Relaxed structures from a DFT study of the reaction Bi (adatom) + P (top layer) → Bi (top layer) + P (adatom) (an adatom's exchange into the top layer) on clean InP(110)

They can include metastable forms and reference structures, such as a clean host or a free molecule. Learned potentials proposed many of the starting structures, and made any amorphous part.

A slab (BiH12In30P30, net moment 1 μB), relaxed in r2SCAN+rVV10 with the first 24 atoms held:
73
Lattice="12.4857 0 0 0 11.7716 0 0 0 25" pbc="T T F"
H 0 1.01 6
H 4.162 1.01 6
H 8.324 1.01 6
H 0 6.896 6
H 4.162 6.896 6
H 8.324 6.896 6
H 2.081 3.589 6.261
H 6.243 3.589 6.261
H 10.405 3.589 6.261
H 2.081 9.475 6.261
H 6.243 9.475 6.261
H 10.405 9.475 6.261
In 0 0 7.429
In 4.162 0 7.429
In 8.324 0 7.429
P 2.081 4.414 7.429
P 6.243 4.414 7.429
P 10.405 4.414 7.429
In 0 5.886 7.429
In 4.162 5.886 7.429
In 8.324 5.886 7.429
P 2.081 10.3 7.429
P 6.243 10.3 7.429
P 10.405 10.3 7.429
P 0 1.375 9.549
P 4.155 1.385 9.53
P 8.33 1.385 9.531
In 6.243 2.85 9.454
In 2.075 2.867 9.485
In 10.411 2.867 9.485
P 0 7.275 9.534
P 4.154 7.285 9.528
P 8.331 7.285 9.528
In 6.243 8.745 9.476
In 2.072 8.754 9.483
In 10.413 8.754 9.484
P 6.243 4.372 11.513
P 2.065 4.332 11.595
P 10.421 4.332 11.594
In 0 5.847 11.623
In 4.138 5.821 11.588
In 8.348 5.821 11.588
P 2.075 10.145 11.624
P 10.41 10.146 11.625
P 6.243 10.169 11.592
In 0 11.643 11.598
In 4.143 11.628 11.555
In 8.342 11.629 11.557
In 6.241 2.788 13.495
P 4.151 1.359 13.582
P 8.333 1.363 13.584
P 0.001 1.375 13.664
In 2.087 2.83 13.693
In 10.4 2.831 13.693
P 0.001 7.333 13.736
P 4.182 7.264 13.72
P 8.305 7.264 13.72
In 6.243 8.817 13.792
In 2.121 8.815 13.865
In 10.367 8.814 13.866
In 4.05 5.33 15.322
In 8.438 5.331 15.322
In 0.002 5.376 15.311
In 0 11.309 15.409
In 4.242 11.562 15.595
In 8.244 11.567 15.597
P 6.245 4.071 15.769
P 2.036 4.047 15.979
P 10.453 4.048 15.979
P 6.245 10.037 16
P 2.142 10.168 16.037
P 10.344 10.17 16.038
Bi 6.249 1.706 17.092

A slab (BiH12In30P30, net moment 1 μB), relaxed in r2SCAN+rVV10 with the first 24 atoms held:
73
Lattice="12.4857 0 0 0 11.7716 0 0 0 25" pbc="T T F"
H 0 1.01 6
H 4.162 1.01 6
H 8.324 1.01 6
H 0 6.896 6
H 4.162 6.896 6
H 8.324 6.896 6
H 2.081 3.589 6.261
H 6.243 3.589 6.261
H 10.405 3.589 6.261
H 2.081 9.475 6.261
H 6.243 9.475 6.261
H 10.405 9.475 6.261
In 0 0 7.429
In 4.162 0 7.429
In 8.324 0 7.429
P 2.081 4.414 7.429
P 6.243 4.414 7.429
P 10.405 4.414 7.429
In 0 5.886 7.429
In 4.162 5.886 7.429
In 8.324 5.886 7.429
P 2.081 10.3 7.429
P 6.243 10.3 7.429
P 10.405 10.3 7.429
P 4.17 1.4 9.528
P 8.324 1.388 9.534
P 12.478 1.4 9.528
In 2.081 2.859 9.476
In 6.252 2.868 9.483
In 10.396 2.868 9.483
P 4.168 7.272 9.531
P 8.324 7.261 9.549
P 12.479 7.272 9.531
In 2.081 8.736 9.454
In 6.249 8.753 9.485
In 10.398 8.753 9.485
P 2.081 10.26 11.513
P 2.081 4.283 11.592
P 6.25 4.26 11.624
P 10.398 4.26 11.624
In 4.182 5.742 11.555
In 12.466 5.742 11.555
In 8.324 5.758 11.598
P 6.259 10.217 11.595
P 10.388 10.217 11.595
In 4.187 11.707 11.587
In 8.324 11.732 11.623
In 12.46 11.707 11.587
In 2.081 8.675 13.494
P 4.172 7.247 13.582
P 12.476 7.247 13.582
P 0.018 1.378 13.72
P 4.144 1.378 13.72
P 8.324 1.446 13.736
P 8.324 7.261 13.665
In 6.238 8.717 13.695
In 10.41 8.717 13.695
In 2.081 2.928 13.79
In 6.205 2.928 13.864
In 10.443 2.928 13.864
In 4.277 11.217 15.322
In 12.371 11.217 15.322
In 8.324 11.262 15.313
In 8.324 5.421 15.408
In 0.08 5.673 15.59
In 4.082 5.672 15.59
P 2.081 9.962 15.769
P 2.081 4.149 15.999
P 6.183 4.279 16.038
P 10.465 4.28 16.038
P 6.289 9.934 15.981
P 10.358 9.934 15.981
Bi 2.082 7.595 17.089

A slab (BiH12In30P30, net moment 1 μB), relaxed in r2SCAN+rVV10 with the first 24 atoms held:
73
Lattice="12.4857 0 0 0 11.7716 0 0 0 25" pbc="T T F"
H 0 1.01 6
H 4.162 1.01 6
H 8.324 1.01 6
H 0 6.896 6
H 4.162 6.896 6
H 8.324 6.896 6
H 2.081 3.589 6.261
H 6.243 3.589 6.261
H 10.405 3.589 6.261
H 2.081 9.475 6.261
H 6.243 9.475 6.261
H 10.405 9.475 6.261
In 0 0 7.429
In 4.162 0 7.429
In 8.324 0 7.429
P 2.081 4.414 7.429
P 6.243 4.414 7.429
P 10.405 4.414 7.429
In 0 5.886 7.429
In 4.162 5.886 7.429
In 8.324 5.886 7.429
P 2.081 10.3 7.429
P 6.243 10.3 7.429
P 10.405 10.3 7.429
P 0 1.388 9.534
P 4.154 1.4 9.528
P 8.332 1.4 9.528
In 2.072 2.868 9.482
In 6.243 2.859 9.475
In 10.414 2.868 9.483
P 0 7.261 9.549
P 4.156 7.272 9.531
P 8.33 7.272 9.531
In 6.243 8.736 9.454
In 2.075 8.753 9.485
In 10.411 8.753 9.485
P 6.243 10.26 11.512
P 2.074 4.259 11.624
P 6.243 4.283 11.592
P 10.411 4.259 11.625
In 4.142 5.741 11.554
In 8.343 5.741 11.555
In 0 5.757 11.598
P 2.065 10.217 11.595
P 10.421 10.217 11.595
In 0 11.732 11.623
In 4.137 11.707 11.587
In 8.349 11.707 11.587
In 6.242 8.675 13.492
P 4.152 7.247 13.581
P 8.333 7.247 13.582
P 0 1.445 13.737
P 4.18 1.377 13.72
P 8.306 1.377 13.721
P 0 7.26 13.665
In 2.085 8.716 13.694
In 10.401 8.716 13.694
In 6.243 2.928 13.789
In 2.12 2.927 13.863
In 10.367 2.927 13.864
In 4.046 11.216 15.321
In 8.439 11.215 15.322
In 0 11.261 15.314
In 0 5.421 15.408
In 4.241 5.673 15.59
In 8.245 5.671 15.589
P 6.242 9.961 15.767
P 6.243 4.149 16.001
P 2.142 4.279 16.04
P 10.345 4.279 16.039
P 2.034 9.932 15.981
P 10.452 9.932 15.981
Bi 6.241 7.594 17.085

A slab (BiH12In30P30, net moment 1 μB), relaxed in r2SCAN+rVV10 with the first 24 atoms held:
73
Lattice="12.4857 0 0 0 11.7716 0 0 0 25" pbc="T T F"
H 0 1.01 6
H 4.162 1.01 6
H 8.324 1.01 6
H 0 6.896 6
H 4.162 6.896 6
H 8.324 6.896 6
H 2.081 3.589 6.261
H 6.243 3.589 6.261
H 10.405 3.589 6.261
H 2.081 9.475 6.261
H 6.243 9.475 6.261
H 10.405 9.475 6.261
In 0 0 7.429
In 4.162 0 7.429
In 8.324 0 7.429
P 2.081 4.414 7.429
P 6.243 4.414 7.429
P 10.405 4.414 7.429
In 0 5.886 7.429
In 4.162 5.886 7.429
In 8.324 5.886 7.429
P 2.081 10.3 7.429
P 6.243 10.3 7.429
P 10.405 10.3 7.429
P 0.008 1.4 9.528
P 4.162 1.388 9.534
P 8.316 1.4 9.528
In 2.09 2.868 9.483
In 6.234 2.868 9.483
In 10.405 2.859 9.475
P 0.006 7.271 9.531
P 4.162 7.261 9.549
P 8.317 7.271 9.531
In 10.405 8.736 9.454
In 2.087 8.753 9.485
In 6.236 8.753 9.485
P 10.405 10.26 11.512
P 2.088 4.26 11.624
P 6.236 4.26 11.624
P 10.405 4.283 11.592
In 0.02 5.741 11.555
In 8.304 5.742 11.555
In 4.162 5.758 11.597
P 2.097 10.217 11.595
P 6.226 10.216 11.595
In 0.025 11.707 11.587
In 4.162 11.732 11.623
In 8.298 11.707 11.587
In 10.405 8.675 13.493
P 0.01 7.248 13.582
P 8.314 7.247 13.583
P 4.162 1.445 13.737
P 8.342 1.377 13.72
P 12.468 1.377 13.72
P 4.162 7.26 13.665
In 2.077 8.716 13.694
In 6.247 8.716 13.694
In 10.405 2.928 13.79
In 2.043 2.927 13.864
In 6.281 2.927 13.864
In 0.116 11.216 15.321
In 8.209 11.215 15.321
In 4.162 11.261 15.313
In 4.161 5.42 15.408
In 8.404 5.671 15.59
In 12.406 5.675 15.591
P 10.405 9.961 15.768
P 10.405 4.149 16
P 2.02 4.281 16.037
P 6.303 4.28 16.038
P 2.128 9.932 15.981
P 6.196 9.932 15.981
Bi 10.406 7.593 17.088

A slab (BiH12In30P30, net moment 1 μB), relaxed in r2SCAN+rVV10 with the first 24 atoms held:
73
Lattice="12.4857 0 0 0 11.7716 0 0 0 25" pbc="T T F"
H 0 1.01 6
H 4.162 1.01 6
H 8.324 1.01 6
H 0 6.896 6
H 4.162 6.896 6
H 8.324 6.896 6
H 2.081 3.589 6.261
H 6.243 3.589 6.261
H 10.405 3.589 6.261
H 2.081 9.475 6.261
H 6.243 9.475 6.261
H 10.405 9.475 6.261
In 0 0 7.429
In 4.162 0 7.429
In 8.324 0 7.429
P 2.081 4.414 7.429
P 6.243 4.414 7.429
P 10.405 4.414 7.429
In 0 5.886 7.429
In 4.162 5.886 7.429
In 8.324 5.886 7.429
P 2.081 10.3 7.429
P 6.243 10.3 7.429
P 10.405 10.3 7.429
P 0.01 1.385 9.532
P 4.162 1.375 9.55
P 8.317 1.388 9.528
In 10.407 2.847 9.451
In 2.089 2.868 9.486
In 6.235 2.868 9.485
P 0.01 7.287 9.527
P 4.163 7.273 9.535
P 8.315 7.286 9.527
In 10.405 8.744 9.475
In 2.092 8.753 9.481
In 6.232 8.754 9.483
P 10.406 4.373 11.508
P 2.098 4.331 11.598
P 6.226 4.331 11.594
In 0.025 5.821 11.584
In 4.161 5.849 11.627
In 8.3 5.818 11.582
P 2.09 10.143 11.625
P 6.238 10.149 11.623
P 10.406 10.17 11.591
In 0.023 11.626 11.556
In 4.161 11.644 11.6
In 8.306 11.63 11.551
In 10.403 2.789 13.489
P 0.009 1.362 13.582
P 8.314 1.362 13.579
P 4.161 1.376 13.665
In 2.076 2.832 13.698
In 6.248 2.831 13.693
P 4.164 7.333 13.738
P 8.342 7.263 13.716
P 12.466 7.264 13.717
In 10.401 8.813 13.786
In 2.042 8.811 13.864
In 6.283 8.817 13.862
In 0.121 5.332 15.317
In 8.215 5.331 15.318
In 4.169 5.376 15.314
In 4.165 11.307 15.406
In 8.407 11.566 15.594
In 12.407 11.556 15.586
P 10.409 4.076 15.763
P 2.131 4.048 15.981
P 6.202 4.046 15.978
P 10.405 10.035 15.996
P 2.023 10.166 16.037
P 6.307 10.169 16.035
Bi 10.401 1.709 17.086

A slab (BiH12In30P30, net moment 1 μB), relaxed in r2SCAN+rVV10 with the first 24 atoms held:
73
Lattice="12.4857 0 0 0 11.7716 0 0 0 25" pbc="T T F"
H 0 1.01 6
H 4.162 1.01 6
H 8.324 1.01 6
H 0 6.896 6
H 4.162 6.896 6
H 8.324 6.896 6
H 2.081 3.589 6.261
H 6.243 3.589 6.261
H 10.405 3.589 6.261
H 2.081 9.475 6.261
H 6.243 9.475 6.261
H 10.405 9.475 6.261
In 0 0 7.429
In 4.162 0 7.429
In 8.324 0 7.429
P 2.081 4.414 7.429
P 6.243 4.414 7.429
P 10.405 4.414 7.429
In 0 5.886 7.429
In 4.162 5.886 7.429
In 8.324 5.886 7.429
P 2.081 10.3 7.429
P 6.243 10.3 7.429
P 10.405 10.3 7.429
P 0.001 1.382 9.541
P 4.156 1.393 9.528
P 8.328 1.383 9.537
In 2.076 2.867 9.483
In 6.242 2.855 9.471
In 10.407 2.855 9.472
P 0.002 7.275 9.537
P 4.155 7.278 9.53
P 8.327 7.291 9.518
In 6.236 8.746 9.468
In 2.078 8.757 9.482
In 10.414 8.759 9.496
In 8.303 5.785 11.544
P 2.086 4.299 11.606
P 6.231 4.31 11.57
P 10.394 4.327 11.57
In 0.014 5.782 11.584
In 4.153 5.796 11.578
P 2.09 10.189 11.604
P 6.232 10.198 11.567
P 10.426 10.182 11.635
In 8.329 11.644 11.57
In 0.016 11.682 11.607
In 4.159 11.694 11.585
P 8.283 1.359 13.643
P 8.324 7.281 13.59
P 4.174 1.42 13.666
P 12.47 1.442 13.662
In 6.264 2.902 13.723
In 10.321 2.872 13.679
P 0.011 7.253 13.668
P 4.182 7.277 13.664
In 6.252 8.773 13.707
In 2.089 2.896 13.783
In 10.409 8.746 13.801
In 2.084 8.753 13.758
In 4.292 5.404 15.34
In 4.167 11.274 15.289
In 0.232 5.476 15.433
In 8.228 11.345 15.415
In 0.084 11.397 15.395
In 8.222 5.733 15.571
P 10.844 3.832 16.004
P 2.25 4.149 16.038
P 6.354 4.127 15.978
P 2.113 10.049 15.965
P 6.195 9.999 15.955
Bi 10.418 9.909 16.495
P 10.317 5.719 16.935
